Relaxed structures: F-43m CdSe(110) on R3m GeTe(11-20)

3 cells of CdSe(110) on 3 of GeTe(11-20), with [1-1-2] along [1-102]; the film is strained by +1.6% and −3.3% in the plane and +0.5% along its normal. The learned potential PET-MAD placed the film on the substrate, for up to three pairs of terminations. DFT then relaxed up to 6 Å on each side of the interface, with the rest of the substrate held and the rest of the film rigid, and the same atoms of each slab alone.

The interface (33 Cd, 33 Ge, 33 Se and 33 Te atoms), relaxed in r2SCAN+rVV10:
132
Lattice="4.6005 6.0019 0 -8.358 6.0019 0 0 0 60.48" pbc="T T F"
Te -0.215 2.761 7.571
Te -4.253 8.762 7.571
Te 0.066 8.762 7.571
Ge -4.338 6.07 7.841
Ge -0.019 6.07 7.841
Ge 4.301 6.07 7.841
Ge -2.24 2.937 9.451
Ge 2.08 2.937 9.451
Ge -1.959 8.939 9.451
Te -6.555 5.783 9.645
Te -2.236 5.783 9.645
Te 2.084 5.783 9.645
Te -0.178 2.795 11.838
Te -4.216 8.796 11.838
Te 0.103 8.796 11.838
Ge -0.087 0.078 11.917
Ge -4.125 6.08 11.917
Ge 0.194 6.08 11.917
Ge -2.038 2.988 13.901
Ge 2.281 2.988 13.901
Te -6.506 5.795 13.901
Te -2.186 5.795 13.901
Te 2.133 5.795 13.901
Ge -1.757 8.99 13.901
Te -0.167 2.794 15.99
Ge -4.057 5.989 15.99
Ge 0.262 5.989 15.99
Ge 4.582 5.989 15.99
Te -4.206 8.796 15.99
Te 0.114 8.796 15.99
Ge -2.038 2.988 18.078
Ge 2.281 2.988 18.078
Te -6.506 5.795 18.078
Te -2.186 5.795 18.078
Te 2.133 5.795 18.078
Ge -1.757 8.99 18.078
Te -0.167 2.794 20.166
Ge -4.057 5.989 20.166
Ge 0.262 5.989 20.166
Ge 4.582 5.989 20.166
Te -4.206 8.796 20.166
Te 0.114 8.796 20.166
Ge -2.038 2.988 22.255
Ge 2.281 2.988 22.255
Te -6.506 5.795 22.255
Te -2.186 5.795 22.255
Te 2.133 5.795 22.255
Ge -1.757 8.99 22.255
Ge -0.111 0.097 24.201
Te -0.102 2.791 24.267
Ge -4.101 6.004 24.292
Te -4.242 8.797 24.333
Te 0.154 8.801 24.266
Ge 0.286 6.017 24.379
Te -2.267 5.779 26.41
Ge -1.752 9.008 26.403
Te 2.118 5.785 26.546
Ge -6.038 8.994 26.471
Ge -2.211 2.837 26.577
Te -6.383 5.899 26.881
Te 0.176 8.724 28.204
Ge -4.068 6.184 28.387
Te -4.013 8.895 28.4
Ge 0.088 5.957 28.468
Te -0.628 2.791 28.89
Ge -7.983 6.299 29.222
Se 1.314 5.636 30.849
Cd -5.268 9.694 30.846
Se -6.379 7.221 31.006
Cd -2.49 2.192 31.086
Cd -4.268 5.625 31.167
Se -0.319 9.175 31.336
Cd -0.244 5.064 32.965
Se -2.57 6.351 33.065
Se -3.98 10.265 33.131
Se -1.13 2.563 33.299
Cd -7.639 6.715 33.288
Cd -1.771 8.865 33.419
Se 0.964 5.447 35.313
Cd -3.895 5.85 35.292
Se -6.099 7.312 35.349
Cd 1.912 7.901 35.312
Cd -5.317 9.839 35.381
Se -0.233 9.4 35.456
Se -1.321 2.373 37.518
Cd -0.43 4.855 37.518
Se -2.574 6.374 37.518
Cd -7.535 6.856 37.518
Cd -1.682 8.857 37.518
Se -3.826 10.376 37.518
Se 0.979 5.374 39.69
Cd -3.982 5.856 39.69
Se -6.126 7.374 39.69
Cd 1.87 7.856 39.69
Se -0.274 9.375 39.69
Cd -5.235 9.857 39.69
Se -1.321 2.373 41.862
Cd -0.43 4.855 41.862
Se -2.574 6.374 41.862
Cd -7.535 6.856 41.862
Cd -1.682 8.857 41.862
Se -3.826 10.376 41.862
Se 0.979 5.374 44.033
Cd -3.982 5.856 44.033
Se -6.126 7.374 44.033
Cd 1.87 7.856 44.033
Se -0.274 9.375 44.033
Cd -5.235 9.857 44.033
Se -1.321 2.373 46.205
Cd -0.43 4.855 46.205
Se -2.574 6.374 46.205
Cd -7.535 6.856 46.205
Cd -1.682 8.857 46.205
Se -3.826 10.376 46.205
Cd -4.027 5.831 48.316
Cd 1.826 7.831 48.316
Cd -5.279 9.832 48.316
Se 0.932 5.35 48.415
Se -6.173 7.35 48.415
Se -0.32 9.351 48.415
Se -1.337 2.371 50.474
Se -2.589 6.372 50.474
Se -3.842 10.373 50.474
Cd -0.444 4.859 50.672
Cd -7.549 6.859 50.672
Cd -1.696 8.86 50.672
Cd 2.675 3.68 52.14
Cd -4.43 5.68 52.14
Cd 1.423 7.681 52.14
Se 0.831 5.303 52.906
Se -6.274 7.304 52.906
Se -0.421 9.305 52.906

The strained slab of F-43m CdSe(110) alone (33 Cd and 33 Se atoms), relaxed in r2SCAN+rVV10:
66
Lattice="4.6005 6.0019 0 -8.358 6.0019 0 0 0 35.84" pbc="T T F"
Se 0.854 5.298 6.875
Se -6.251 7.298 6.877
Se -0.398 9.299 6.874
Cd 2.698 3.675 7.641
Cd -4.407 5.676 7.641
Cd 1.446 7.676 7.64
Cd -0.423 4.86 9.11
Cd -7.529 6.86 9.111
Cd -1.675 8.861 9.11
Se -1.316 2.371 9.31
Se -2.569 6.373 9.31
Se -3.821 10.373 9.31
Se 0.952 5.344 11.367
Se -6.153 7.345 11.367
Se -0.3 9.346 11.367
Cd -4.006 5.823 11.465
Cd 1.847 7.824 11.465
Cd -5.259 9.824 11.465
Se -1.303 2.363 13.578
Cd -0.412 4.845 13.578
Se -2.556 6.364 13.578
Cd -7.517 6.846 13.578
Cd -1.664 8.847 13.578
Se -3.808 10.366 13.578
Se 0.997 5.364 15.75
Cd -3.964 5.846 15.75
Se -6.108 7.364 15.75
Cd 1.888 7.846 15.75
Se -0.255 9.365 15.75
Cd -5.217 9.847 15.75
Se -1.303 2.363 17.921
Cd -0.412 4.845 17.921
Se -2.556 6.364 17.921
Cd -7.517 6.846 17.921
Cd -1.664 8.847 17.921
Se -3.808 10.366 17.921
Se 0.997 5.364 20.093
Cd -3.964 5.846 20.093
Se -6.108 7.364 20.093
Cd 1.888 7.846 20.093
Se -0.255 9.365 20.093
Cd -5.217 9.847 20.093
Se -1.303 2.363 22.265
Cd -0.412 4.845 22.265
Se -2.556 6.364 22.265
Cd -7.517 6.846 22.265
Cd -1.664 8.847 22.265
Se -3.808 10.366 22.265
Cd -4.009 5.821 24.375
Cd 1.844 7.821 24.375
Cd -5.261 9.822 24.375
Se 0.95 5.34 24.475
Se -6.155 7.34 24.475
Se -0.302 9.341 24.475
Se -1.318 2.361 26.534
Se -2.571 6.362 26.534
Se -3.823 10.364 26.534
Cd -0.426 4.849 26.731
Cd -7.531 6.849 26.731
Cd -1.678 8.85 26.731
Cd 2.693 3.67 28.2
Cd -4.412 5.67 28.2
Cd 1.441 7.671 28.2
Se 0.85 5.293 28.966
Se -6.256 7.294 28.966
Se -0.403 9.295 28.966
